Relaxed point defects in Ba3Sr2O8F2 (C2/m)

Each is one defect in a periodic cell, named by the atoms that it adds and removes. Nearby atoms may have rearranged, and its site needn't be the most stable one. Unless it was free, the lattice is the bulk crystal's, which may come from another functional.

Sr in place of one O atom (Ba24F16O63Sr17, charge -4), loosely relaxed in r2SCAN:
120
Lattice="-7.6776 7.5695 0.0663 -7.6776 -7.5695 0.0663 -3.0716 0 16.5041" pbc="T T T"
O -6.283 -5.632 1.064
O -6.266 5.637 1.059
O -2.214 -0.037 1.238
O -6.098 1.841 1.234
O -6.117 -1.861 1.291
O -9.885 -0.051 1.259
O -9.923 3.764 1.29
O -9.919 -3.755 1.367
O -11.204 -0.038 1.907
O -3.56 -0.049 1.883
O -11.267 -3.713 2.013
O -7.364 1.896 2.024
O -11.26 3.733 1.959
O -7.392 -1.861 2.064
Ba -13.453 0.119 2.925
Ba -6.041 4.061 3.286
Ba -5.935 -3.943 3.368
Ba -9.745 -1.882 3.432
Ba -5.813 0.028 3.441
Ba -9.821 1.862 3.405
Ba -9.805 -5.774 3.471
Ba -9.792 5.676 3.492
O -7.405 6.008 4.017
O -7.429 -5.742 4.11
O -4.549 2.187 4.583
O -4.438 -2.074 4.659
O -8.049 0.014 4.737
O -12.041 1.725 4.702
O -8.113 3.312 4.806
O -12.132 -1.795 4.989
O -8.319 -3.238 5.102
O -9.7 -3.834 5.244
O -1.948 -0.045 5.201
O -9.481 3.646 5.35
O -9.329 0.025 5.482
O -5.554 -1.858 5.606
Sr -14.709 0.16 5.64
O -5.421 1.624 5.652
O -13.096 -1.733 6.155
Sr -11.856 -3.77 6.612
Sr -3.866 -0.145 6.578
Sr -11.497 0.111 6.57
Sr -7.842 1.802 6.641
Sr -8.248 5.268 6.593
Sr -7.791 -1.599 6.721
Sr -12.11 3.39 6.666
Sr -8.262 -5.131 6.81
O -13.466 1.383 7.412
F -10.17 -2.039 7.54
F -6.591 3.692 7.512
F -10.5 5.332 7.505
F -10.512 -5.573 7.599
F -6.652 -3.503 7.605
F -10.211 1.963 7.596
F -15.927 -0.019 7.711
F -6.412 0.117 7.66
F -11.634 -0.085 9.098
F -3.982 -0.066 9.071
F -7.99 5.473 9.084
F -8.106 -5.403 9.23
F -11.833 -3.766 9.162
F -7.951 -1.796 9.203
F -7.939 1.885 9.16
F -11.84 3.771 9.209
Sr -14.168 0.22 9.385
Sr -10.358 5.629 9.925
Sr -10.47 -5.692 10.012
Sr -6.533 -3.722 9.987
Sr -10.409 -1.928 9.966
Sr -6.591 0.036 10.035
Sr -10.464 1.884 9.978
Sr -6.546 3.787 9.958
O -12.985 -1.686 10.918
O -12.915 1.815 10.99
O -9.023 -3.763 11.11
O -5.141 -1.822 11.054
O -16.666 -0.019 11.132
O -8.998 0.015 11.052
O -5.119 1.869 11.051
O -9.003 3.718 11.054
O -10.258 -0.007 11.848
O -2.588 -0.002 11.784
O -6.388 1.892 11.835
O -10.263 3.775 11.849
O -10.305 -3.717 11.87
O -14.032 -2.093 11.91
O -6.406 -1.889 11.85
O -14.057 2.057 11.914
Ba -12.6 -0.017 13.031
Ba -8.68 -5.673 13.071
Ba -8.697 -1.865 13.143
Ba -4.825 -0.009 13.125
Ba -8.693 1.87 13.129
Ba -8.668 5.67 13.065
Ba -12.497 -3.788 13.22
Ba -12.493 3.778 13.187
O -10.975 -5.683 14.449
O -7.135 -3.759 14.389
O -10.977 -1.863 14.436
O -14.836 0.005 14.374
O -7.111 0.007 14.444
O -10.982 1.855 14.405
O -7.123 3.724 14.394
O -10.978 5.668 14.418
O -8.455 -3.745 15.075
O -12.308 -1.853 15.108
O -16.124 -0.006 15.109
O -8.424 0.008 15.147
O -12.302 1.845 15.098
O -8.447 3.736 15.068
O -12.284 5.634 15.136
O -12.282 -5.644 15.162
Ba -10.694 -3.76 16.524
Ba -14.659 -1.923 16.499
Ba -6.88 -1.92 16.497
Ba -18.362 -0.026 16.491
Ba -10.74 -0.001 16.5
Ba -14.643 1.904 16.487
Ba -6.873 1.906 16.53
Ba -10.687 3.755 16.485

Sr in place of one O atom (Ba24F16O63Sr17, charge -1, atomic moments summing to 0.9 μB), loosely relaxed in r2SCAN:
120
Lattice="-7.6776 7.5695 0.0663 -7.6776 -7.5695 0.0663 -3.0716 0 16.5041" pbc="T T T"
O -6.309 -5.501 0.988
O -6.117 5.666 1.112
O -6.101 -1.821 1.348
O -2.267 -0.025 1.288
O -9.868 -3.816 1.414
O -9.71 0.008 1.366
O -6.08 1.917 1.381
O -9.964 3.755 1.408
O -11.06 0.104 1.91
O -3.6 -0.005 1.956
O -11.206 -3.712 2.063
O -7.391 -1.889 2.086
O -7.362 1.989 2.135
O -11.3 3.705 2.08
Ba -13.333 0.321 2.674
O -7.401 6.005 2.932
Ba -9.768 -5.745 3.444
Ba -6.073 -3.889 3.423
Ba -9.708 -1.84 3.398
Ba -5.856 0 3.419
Ba -9.682 1.942 3.438
Ba -5.834 3.964 3.351
Ba -9.859 5.652 3.48
O -7.42 -5.993 4.036
O -12.193 -1.371 4.544
O -8.092 0.16 4.718
O -4.307 1.886 4.744
O -4.4 -2.013 4.752
O -8.255 -3.367 4.932
O -12.149 1.867 4.936
O -8.229 3.934 4.877
Sr -14.635 -0.432 5.186
O -9.603 -3.858 5.374
O -1.648 -0.354 5.516
O -9.3 -0.059 5.539
O -5.634 -1.879 5.569
O -5.516 1.81 5.607
O -9.462 3.509 5.626
O -12.857 -2.091 5.657
O -13.104 1.571 6.057
Sr -3.976 -0.079 6.537
Sr -8.082 -5.511 6.568
Sr -11.44 -0.061 6.608
Sr -7.808 1.899 6.609
Sr -7.859 -1.788 6.726
Sr -11.956 3.664 6.702
Sr -11.753 -3.925 6.754
Sr -8.5 5.363 6.991
F -6.659 -3.775 7.548
F -6.578 3.867 7.545
F -10.372 -5.739 7.568
F -10.28 -2.012 7.576
F -14.674 -0.197 7.575
F -6.546 0.037 7.573
F -10.336 1.916 7.594
F -10.715 5.513 7.724
F -11.851 -0.044 9.049
F -8.018 -5.673 9.092
F -4.146 0.009 9.073
F -7.941 1.923 9.082
F -11.827 -3.83 9.175
F -7.969 -1.866 9.168
F -11.941 3.709 9.205
F -8.153 5.592 9.309
Sr -10.471 -5.712 10.015
Sr -6.673 -3.804 9.992
Sr -10.491 -1.9 10.004
Sr -14.383 -0.026 9.986
Sr -6.627 0.027 9.979
Sr -10.524 1.873 9.995
Sr -6.627 3.772 10.002
Sr -10.621 5.644 10.14
O -9.05 -3.816 11.036
O -12.896 -1.887 11.038
O -5.212 -1.881 11.038
O -9.038 0.011 11.016
O -12.928 1.797 11.042
O -5.179 1.881 11.05
O -16.753 -0.038 11.136
O -9.087 3.729 11.073
O -10.291 0.032 11.826
O -2.624 0.031 11.847
O -6.445 1.926 11.839
O -10.28 -3.731 11.872
O -14.119 -1.878 11.892
O -6.451 -1.877 11.851
O -14.143 1.933 11.894
O -10.314 3.755 11.916
Ba -8.732 -5.658 13.141
Ba -8.711 -1.84 13.116
Ba -12.56 0.038 13.148
Ba -4.903 0.017 13.131
Ba -8.71 1.897 13.149
Ba -12.54 -3.749 13.178
Ba -12.559 3.78 13.197
Ba -8.712 5.671 13.151
O -11.031 -5.662 14.43
O -7.159 -3.712 14.375
O -10.987 -1.817 14.422
O -14.859 0.01 14.427
O -7.147 3.802 14.436
O -11.031 5.694 14.449
O -7.127 0.028 14.484
O -10.969 1.937 14.493
O -8.464 -3.693 15.078
O -12.298 -1.799 15.122
O -12.313 -5.623 15.182
O -16.109 -0.007 15.23
O -8.44 0.009 15.173
O -12.295 1.887 15.17
O -8.447 3.759 15.157
O -12.307 5.631 15.213
Ba -3.085 0.022 16.378
Ba -10.709 -3.691 16.466
Ba -14.532 -1.885 16.52
Ba -6.909 -1.9 16.521
Ba -10.676 0.049 16.508
Ba -6.885 1.928 16.523
Ba -14.635 1.993 16.455
Ba -10.716 3.811 16.568

Sr in place of one O atom (Ba24F16O63Sr17, charge -3, atomic moments summing to 0.9 μB), loosely relaxed in r2SCAN:
120
Lattice="-7.6776 7.5695 0.0663 -7.6776 -7.5695 0.0663 -3.0716 0 16.5041" pbc="T T T"
O -6.443 -5.62 1.05
O -2.215 -0.094 1.241
O -6.161 1.869 1.176
O -6.39 5.651 1.2
O -6.167 -1.817 1.281
O -9.985 0.002 1.288
O -10.004 3.733 1.305
O -9.954 -3.779 1.408
O -3.551 -0.072 1.903
O -11.312 -0.002 1.933
O -11.312 -3.757 2.034
O -7.361 2.089 2.046
O -11.34 3.692 1.975
O -7.441 -1.844 2.053
Ba -13.657 0.201 2.809
Ba -5.869 0.194 3.271
Ba -9.722 -5.812 3.406
Ba -9.781 -1.843 3.382
Ba -6.016 4.243 3.434
Ba -9.882 5.554 3.431
Ba -5.947 -3.836 3.461
Ba -9.879 1.842 3.452
O -7.627 6.384 4.275
O -7.441 -5.646 4.391
O -4.543 2.25 4.512
O -4.568 -1.716 4.58
O -7.985 -0.011 4.707
O -8.171 3.497 4.694
O -12.166 -1.315 4.767
O -12.073 1.893 4.758
O -9.922 -3.857 5.13
O -8.591 -3.177 5.192
O -2.008 -0.179 5.194
O -9.454 3.653 5.449
O -9.207 0.047 5.527
O -5.396 1.637 5.56
O -5.446 -2.246 5.653
Sr -13.846 0.463 5.728
O -12.914 -1.891 5.929
Sr -8.239 5.533 6.531
Sr -4.013 -0.242 6.569
Sr -7.778 1.918 6.575
Sr -8.392 -5.188 6.654
Sr -11.87 -3.934 6.702
Sr -7.674 -1.655 6.698
Sr -11.165 -0.137 6.821
Sr -11.891 3.328 6.789
F -6.569 3.867 7.43
F -6.634 -3.653 7.502
F -15.49 0.123 7.464
F -10.461 5.411 7.54
F -10.562 -5.779 7.572
F -10.079 -2.234 7.562
F -6.364 0.139 7.553
F -10.024 1.835 7.647
O -12.962 1.34 7.715
F -8.15 -5.42 9.121
F -4.076 -0.123 9.089
F -7.78 1.912 9.082
F -7.978 5.661 9.081
F -11.815 -3.83 9.174
F -7.861 -1.819 9.161
F -11.516 -0.297 9.211
F -11.786 3.786 9.241
Sr -14.14 0.253 9.505
Sr -6.522 -3.781 9.91
Sr -6.597 3.856 9.921
Sr -10.485 -5.765 10.015
Sr -10.28 -2.063 10.016
Sr -6.545 0.049 9.986
Sr -10.536 1.809 9.996
Sr -10.36 5.611 9.963
O -13.015 -1.666 10.937
O -5.168 -1.839 11.036
O -8.988 -0.059 11.04
O -5.16 1.971 11.025
O -9.02 3.628 10.995
O -9.026 -3.945 11.11
O -16.694 -0.049 11.134
O -12.792 1.904 11.092
O -6.429 -1.975 11.829
O -2.612 0.002 11.791
O -14.129 1.842 11.754
O -10.251 -3.698 11.933
O -14.047 -2.121 11.919
O -10.228 0.007 11.872
O -6.391 1.811 11.853
O -10.234 3.805 11.851
Ba -8.688 -5.703 13.101
Ba -12.602 -0.061 13.051
Ba -4.875 -0.05 13.088
Ba -8.703 1.878 13.118
Ba -12.548 3.718 13.132
Ba -8.674 5.654 13.067
Ba -12.522 -3.82 13.208
Ba -8.689 -1.862 13.16
O -11.022 -5.713 14.411
O -7.17 -3.782 14.399
O -14.853 -0.01 14.441
O -11.019 1.84 14.42
O -7.149 3.751 14.429
O -11.032 5.604 14.386
O -11.015 -1.859 14.452
O -7.133 0.021 14.48
O -8.493 -3.764 15.08
O -12.35 -1.858 15.12
O -16.163 -0.075 15.136
O -12.356 1.852 15.087
O -8.48 3.74 15.093
O -12.342 5.613 15.099
O -12.302 -5.66 15.171
O -8.463 -0.009 15.152
Ba -3.092 -0.046 16.257
Ba -10.748 -3.726 16.512
Ba -14.706 -1.938 16.548
Ba -6.937 -1.934 16.481
Ba -10.817 0.018 16.484
Ba -14.711 1.895 16.491
Ba -6.898 1.906 16.511
Ba -10.748 3.76 16.474

Sr in place of one F atom (Ba24F15O64Sr17, charge +1), loosely relaxed in r2SCAN:
120
Lattice="-7.6776 7.5695 0.0663 -7.6776 -7.5695 0.0663 -3.0716 0 16.5041" pbc="T T T"
O -6.113 -5.661 1.332
O -6.133 -1.83 1.345
O -2.284 0.034 1.312
O -9.969 -3.731 1.394
O -9.973 0.031 1.425
O -6.132 1.937 1.373
O -9.962 3.804 1.397
O -6.123 5.707 1.354
O -7.414 -5.63 2.047
O -3.585 0.04 2.033
O -7.437 -1.844 2.059
O -11.273 0.014 2.144
O -7.438 1.945 2.098
O -11.275 3.819 2.088
O -7.428 5.7 2.064
O -11.251 -3.741 2.152
Ba -9.66 -5.658 3.389
Ba -5.818 -3.75 3.366
Ba -9.68 -1.856 3.423
Ba -5.88 0.049 3.375
Ba -13.534 0.063 3.436
Ba -5.885 3.834 3.432
Ba -9.703 5.704 3.388
Ba -9.809 1.946 3.497
O -8.037 -3.828 4.702
O -4.274 -1.826 4.693
O -15.785 0.001 4.742
O -8.128 0.068 4.733
O -4.285 1.871 4.65
O -11.992 -1.777 4.791
O -8.142 3.855 4.764
O -12.293 1.98 4.921
O -1.701 0.085 5.39
O -9.273 -3.754 5.503
O -5.543 -1.858 5.47
O -5.483 1.949 5.545
O -9.422 3.82 5.524
O -9.363 0.016 5.559
O -13.075 -2.169 5.758
Sr -11.435 -3.952 6.447
Sr -7.828 -1.877 6.538
Sr -11.662 0.244 6.482
Sr -4.136 0.002 6.563
Sr -7.914 1.945 6.605
Sr -11.738 3.84 6.598
Sr -8.099 5.796 6.573
Sr -7.859 -5.745 6.666
F -6.479 -3.817 7.406
F -10.341 -5.808 7.535
F -10.53 -1.899 7.499
F -6.57 0.033 7.474
F -10.361 2.007 7.537
F -10.42 5.752 7.548
O -14.169 0.035 7.58
F -6.693 3.839 7.62
Sr -13.014 -1.844 8.298
F -11.688 -3.767 8.995
F -7.931 -1.892 9.002
F -4.197 0.029 9.047
F -8.114 -5.472 9.098
F -11.581 -0.06 9.07
F -8.051 1.831 9.078
F -11.836 3.825 9.1
F -7.968 5.685 9.09
Sr -6.562 -3.746 9.914
Sr -6.612 0.02 9.944
Sr -10.532 -5.644 10.007
Sr -10.18 -1.884 10.008
Sr -10.519 1.901 9.994
Sr -10.559 5.709 10.007
Sr -14.612 0.202 10.072
Sr -6.941 3.683 10.148
O -13.062 -1.866 10.816
O -5.188 -1.857 11.046
O -12.914 1.858 11.039
O -5.259 1.988 10.99
O -9.008 -3.811 11.121
O -16.787 0.015 11.131
O -8.994 0.063 11.097
O -9.121 3.821 11.078
O -10.31 -3.685 11.843
O -14.144 -1.871 11.849
O -6.479 -1.866 11.79
O -10.282 -0.048 11.844
O -2.674 0.068 11.803
O -6.469 1.872 11.862
O -14.14 1.984 11.886
O -10.351 3.778 11.891
Ba -12.574 0.025 13.137
Ba -8.746 -5.63 13.186
Ba -12.565 -3.746 13.184
Ba -8.714 -1.866 13.217
Ba -4.914 0.027 13.156
Ba -8.766 1.901 13.202
Ba -12.588 3.816 13.217
Ba -8.762 5.711 13.177
O -7.193 3.823 14.441
O -11.028 -5.637 14.5
O -7.173 -3.762 14.495
O -11.026 -1.849 14.494
O -14.863 0.022 14.506
O -7.178 0.044 14.501
O -11.032 1.912 14.497
O -11.021 5.706 14.515
O -12.336 -5.617 15.209
O -8.483 -3.756 15.198
O -12.336 -1.851 15.2
O -16.157 0.021 15.244
O -8.487 0.033 15.208
O -12.344 1.898 15.194
O -8.484 3.827 15.184
O -12.33 5.707 15.218
Ba -10.757 -7.536 16.534
Ba -10.76 -3.738 16.543
Ba -6.924 -1.858 16.519
Ba -6.929 1.941 16.527
Ba -14.598 -1.858 16.577
Ba -10.784 0.047 16.553
Ba -14.587 1.91 16.573
Ba -10.763 3.805 16.559

Sr in place of one F atom (Ba24F15O64Sr17, charge +3), relaxed in r2SCAN:
120
Lattice="-7.6776 7.5695 0.0663 -7.6776 -7.5695 0.0663 -3.0716 0 16.5041" pbc="T T T"
Ba -3.845 1.905 0.033
Ba -7.674 -3.796 0.095
Ba -11.533 -1.9 0.103
Ba -15.338 -0.012 0.141
Ba -7.676 -0.011 0.096
Ba -11.529 1.864 0.099
Ba -7.664 3.781 0.076
O -2.276 -0.002 1.331
O -6.093 -5.713 1.405
O -9.962 -3.773 1.422
O -6.089 -1.903 1.4
O -9.96 -0.028 1.422
O -6.091 1.907 1.406
O -9.95 3.762 1.4
O -6.109 5.667 1.416
O -3.577 0.008 2.048
O -7.39 -5.692 2.125
O -7.389 -1.903 2.115
O -7.389 1.888 2.125
O -11.25 3.758 2.118
O -7.41 5.666 2.133
O -11.231 -3.773 2.199
O -11.228 -0.03 2.2
Ba -9.731 5.666 3.342
Ba -9.657 -5.693 3.4
Ba -5.81 -3.789 3.392
Ba -9.627 -1.905 3.423
Ba -5.811 -0.021 3.394
Ba -9.66 1.892 3.405
Ba -5.862 3.78 3.437
Ba -13.54 -0.012 3.505
O -8.018 -3.862 4.734
O -8.016 0.053 4.733
O -4.316 1.838 4.74
O -11.936 -1.9 4.843
O -4.217 -1.906 4.786
O -15.813 -0.048 4.845
O -11.995 1.922 4.811
O -8.137 3.819 4.776
O -1.785 0.099 5.385
O -5.516 -1.907 5.508
O -9.453 3.657 5.468
O -9.231 -3.779 5.563
O -9.225 -0.034 5.568
O -13.159 1.708 5.733
O -5.485 2.048 5.656
O -13.05 -1.897 5.836
Sr -11.376 -3.947 6.435
Sr -11.366 0.139 6.439
Sr -8.367 5.672 6.434
Sr -7.889 -5.746 6.646
Sr -7.748 -1.906 6.566
Sr -4.15 -0.003 6.617
Sr -7.882 1.94 6.65
Sr -11.821 3.764 6.681
F -6.561 -3.828 7.513
F -6.561 0.011 7.512
F -10.33 -5.795 7.56
F -10.571 -1.919 7.61
F -10.316 1.987 7.563
F -10.454 5.679 7.665
F -7.178 4.147 7.896
F -14.837 -0.353 7.953
Sr -13.029 -1.897 8.253
F -11.922 -3.877 8.941
F -11.863 0.053 8.949
F -7.996 -1.89 9.039
F -8.055 -5.573 9.114
F -4.257 0.026 9.08
F -8.025 1.788 9.112
F -11.941 3.751 9.14
Sr -10.554 -5.682 10.011
Sr -6.668 -3.761 9.993
Sr -6.66 -0.032 9.994
Sr -10.547 1.893 10.012
Sr -10.246 -1.89 10.059
Sr -10.794 5.671 10.117
Sr -14.575 0.227 10.326
Sr -6.881 3.554 10.261
O -13.249 -1.883 10.635
O -9.132 3.889 10.989
O -9.078 -3.834 11.109
O -5.264 -1.903 11.106
O -16.814 -0.115 11.061
O -9.072 0.05 11.105
O -5.255 1.904 11.098
O -12.937 1.872 11.152
O -10.383 -3.71 11.827
O -10.37 -0.072 11.835
O -2.658 0.015 11.793
O -14.083 -1.902 11.873
O -6.54 -1.893 11.854
O -6.49 1.783 11.931
O -10.331 3.755 11.856
O -14.168 1.993 11.993
Ba -8.788 -5.647 13.24
Ba -8.748 -1.904 13.248
Ba -4.92 -0.023 13.21
Ba -8.782 1.854 13.237
Ba -8.78 5.668 13.205
Ba -12.563 -3.817 13.29
Ba -12.567 0.014 13.279
Ba -12.599 3.793 13.274
O -7.204 3.784 14.437
O -11.027 -5.691 14.539
O -7.193 -3.798 14.516
O -11.03 -1.901 14.533
O -14.884 -0.013 14.496
O -7.193 -0.005 14.518
O -11.027 1.89 14.537
O -11.021 5.665 14.54
O -8.5 -3.797 15.223
O -8.497 -0.003 15.229
O -8.48 3.784 15.2
O -12.32 -5.674 15.266
O -12.325 -1.897 15.262
O -16.156 -0.014 15.265
O -12.32 1.866 15.265
O -12.314 5.669 15.27
Ba -6.919 -1.906 16.518

O in place of one Ba atom (Ba23F16O65Sr16, charge -2), relaxed in r2SCAN:
120
Lattice="-7.6776 7.5695 0.0663 -7.6776 -7.5695 0.0663 -3.0716 0 16.5041" pbc="T T T"
Ba -7.664 -3.921 0.085
Ba -11.565 -1.875 0.099
Ba -3.869 -1.837 0.142
Ba -7.682 0.029 0.072
Ba -3.761 1.879 0.053
Ba -7.659 3.966 0.096
O -9.941 -3.743 1.437
O -6.15 -1.863 1.42
O -9.964 0.009 1.426
O -6.119 1.895 1.401
O -9.971 3.755 1.401
O -6.047 -5.502 1.53
O -2.329 0.072 1.509
O -6.04 5.529 1.543
O -7.446 -1.848 2.148
O -11.268 0.02 2.14
O -7.432 1.913 2.11
O -7.355 -5.5 2.242
O -11.236 -3.813 2.167
O -3.655 0.054 2.195
O -11.229 3.837 2.193
O -7.328 5.504 2.285
Ba -13.639 0.019 3.294
Ba -5.874 0.026 3.45
Ba -9.654 5.717 3.42
Ba -9.665 -5.665 3.465
Ba -5.843 -3.726 3.485
Ba -9.723 -1.878 3.461
Ba -9.717 1.913 3.457
Ba -5.825 3.73 3.488
O -8.147 -3.722 4.796
O -12 -1.841 4.775
O -4.267 -1.846 4.769
O -8.134 0.016 4.768
O -11.998 1.862 4.777
O -4.26 1.866 4.804
O -8.144 3.758 4.781
O -15.774 0.013 4.852
O -1.687 -0.01 5.507
O -9.38 -3.769 5.632
O -5.505 -1.88 5.61
O -9.383 0.009 5.585
O -5.512 1.887 5.62
O -9.378 3.774 5.619
O -13.193 -1.957 5.668
O -13.199 1.964 5.662
Sr -7.917 -5.677 6.608
Sr -7.935 -1.866 6.647
Sr -11.811 0.003 6.617
Sr -4.069 0 6.618
Sr -7.925 1.884 6.644
Sr -7.913 5.672 6.607
Sr -11.737 -3.78 6.681
Sr -11.729 3.789 6.662
F -6.609 -3.774 7.521
F -6.572 0 7.546
F -10.409 1.868 7.536
F -6.583 3.778 7.53
F -10.401 -5.688 7.572
F -10.417 -1.862 7.55
F -14.263 -0.002 7.568
F -10.405 5.688 7.576
F -8.019 -5.706 9.064
F -11.804 -3.785 9.127
F -8.003 -1.862 9.106
F -11.831 -0.005 9.101
F -4.149 0.003 9.077
F -7.985 1.857 9.098
F -11.813 3.754 9.113
F -8.004 5.671 9.07
Sr -6.708 -3.8 9.943
Sr -10.485 -5.68 10.032
Sr -10.474 -1.88 10.001
Sr -14.339 -0.023 10.009
Sr -6.587 -0.007 10.037
Sr -10.451 1.863 9.979
Sr -6.659 3.769 9.972
Sr -10.506 5.664 10.036
O -5.231 -2.006 10.934
O -9.012 -3.777 11.049
O -12.884 -1.882 11.032
O -12.934 1.867 11.001
O -5.197 1.943 11.014
O -9.018 3.772 11.001
O -16.725 -0.006 11.135
O -9.022 -0.01 11.079
O -2.624 0.005 11.814
O -14.172 1.787 11.84
O -10.255 3.711 11.829
O -10.26 -3.751 11.86
O -14.128 -1.875 11.856
O -6.364 -1.84 11.896
O -10.281 0.005 11.882
O -6.41 1.863 11.884
Ba -12.6 3.615 13.038
Ba -8.75 -5.69 13.23
Ba -12.556 -3.725 13.172
Ba -8.68 -1.89 13.194
Ba -12.543 -0.025 13.227
Ba -8.701 1.904 13.204
Ba -8.677 5.69 13.166
Ba -4.768 0.043 13.377
O -11.007 5.379 14.162
O -11.042 -5.487 14.427
O -7.134 -3.784 14.485
O -10.979 -1.878 14.541
O -14.798 0.004 14.522
O -7.149 -0.019 14.507
O -10.998 1.878 14.509
O -7.161 3.819 14.483
O -12.268 5.419 14.944
O -12.358 -5.457 15.116
O -8.439 -3.751 15.207
O -12.298 -1.866 15.238
O -16.128 -0.015 15.216
O -8.454 0.022 15.221
O -12.311 1.895 15.215
O -8.457 3.778 15.216
O -4.444 -1.21 15.938
Ba -14.63 1.889 16.593

O in place of one Ba atom (Ba23F16O65Sr16, charge -4), loosely relaxed in r2SCAN:
120
Lattice="-7.6776 7.5695 0.0663 -7.6776 -7.5695 0.0663 -3.0716 0 16.5041" pbc="T T T"
Ba -7.794 4.62 0.116
O -1.638 -1.173 1.008
O -6.676 2.342 1.074
O -6.096 -1.93 1.339
O -9.881 -3.901 1.398
O -9.928 -0.054 1.398
O -9.908 3.467 1.386
O -6.021 -5.557 1.499
O -13.569 -1.98 1.719
O -3.548 0.16 2.049
O -11.148 -3.517 2.063
O -7.399 -1.963 2.066
O -11.204 0.074 2.147
O -11.148 3.813 2.143
O -7.313 -5.545 2.239
O -7.256 1.595 2.235
O -4.314 1.409 2.373
O -7.04 5.408 2.577
Ba -9.529 5.703 3.339
Ba -9.647 -5.685 3.428
Ba -5.759 -3.798 3.43
Ba -9.656 -1.884 3.445
Ba -13.547 -0.007 3.374
Ba -5.667 3.467 3.375
Ba -5.819 -0.249 3.495
Ba -9.616 1.898 3.457
O -8.064 -3.706 4.785
O -4.147 -1.966 4.813
O -11.913 -1.913 4.824
O -8.068 -0.032 4.799
O -11.911 1.848 4.81
O -8.044 3.711 4.798
O -15.739 0.044 4.859
O -4.063 1.931 5.103
O -5.482 1.702 5.523
O -9.319 -3.808 5.593
O -5.396 -1.956 5.649
O -9.315 -0.055 5.616
O -1.615 -0.016 5.566
O -13.128 -1.904 5.694
O -13.142 1.929 5.657
O -9.259 3.645 5.672
Sr -7.845 5.629 6.535
Sr -7.88 -5.683 6.599
Sr -7.879 -1.92 6.635
Sr -11.736 -0.021 6.614
Sr -3.962 -0.03 6.61
Sr -7.81 1.836 6.613
Sr -11.636 3.738 6.643
Sr -11.722 -3.754 6.703
F -6.562 -3.803 7.539
F -6.499 3.74 7.527
F -10.332 -5.655 7.634
F -10.352 -1.892 7.569
F -6.533 -0.067 7.556
F -14.234 -0.013 7.561
F -10.374 1.824 7.563
F -10.338 5.635 7.577
F -7.967 5.642 9.021
F -7.983 -5.695 9.068
F -7.997 -1.893 9.091
F -11.813 -0.041 9.093
F -4.135 -0.003 9.054
F -7.971 1.845 9.068
F -11.803 3.733 9.104
F -11.796 -3.768 9.154
Sr -10.486 -5.676 10.03
Sr -6.671 -3.805 9.962
Sr -10.446 -1.89 10.015
Sr -14.35 -0.034 9.991
Sr -6.618 -0.02 10.004
Sr -10.466 1.844 9.982
Sr -6.667 3.767 9.959
Sr -10.515 5.651 10.003
O -5.223 -1.941 10.936
O -9.028 -3.817 11.028
O -12.914 -1.897 11.021
O -16.744 -0.039 11.05
O -12.932 1.828 10.971
O -5.219 1.916 10.974
O -9.039 3.755 10.955
O -9.015 -0.006 11.059
O -2.637 0.02 11.736
O -14.175 -1.887 11.827
O -6.46 -1.898 11.773
O -14.168 1.794 11.816
O -6.466 1.917 11.799
O -10.274 3.735 11.789
O -10.266 -3.723 11.858
O -10.281 -0.024 11.853
Ba -12.579 3.64 13.09
Ba -8.787 5.701 13.15
Ba -8.77 -5.712 13.196
Ba -12.586 -3.72 13.169
Ba -8.674 -1.9 13.232
Ba -12.575 -0.051 13.196
Ba -4.851 0.072 13.232
Ba -8.749 1.927 13.19
O -11.162 5.593 14.143
O -11.087 -5.518 14.361
O -7.193 -3.863 14.407
O -7.19 0.073 14.436
O -11.056 1.794 14.37
O -7.222 3.899 14.409
O -10.99 -1.898 14.495
O -14.861 -0.011 14.467
O -4.854 -2.045 14.658
O -12.394 -5.502 15.078
O -8.491 -3.869 15.133
O -12.341 1.832 15.118
O -8.529 3.854 15.143
O -12.295 -1.88 15.212
O -16.171 -0.048 15.2
O -8.481 0.048 15.172
Ba -6.785 -1.833 16.513
Ba -6.967 1.985 16.471
Ba -10.719 -3.949 16.557
Ba -14.61 -1.844 16.573
Ba -10.733 0.11 16.566
Ba -14.612 1.879 16.564
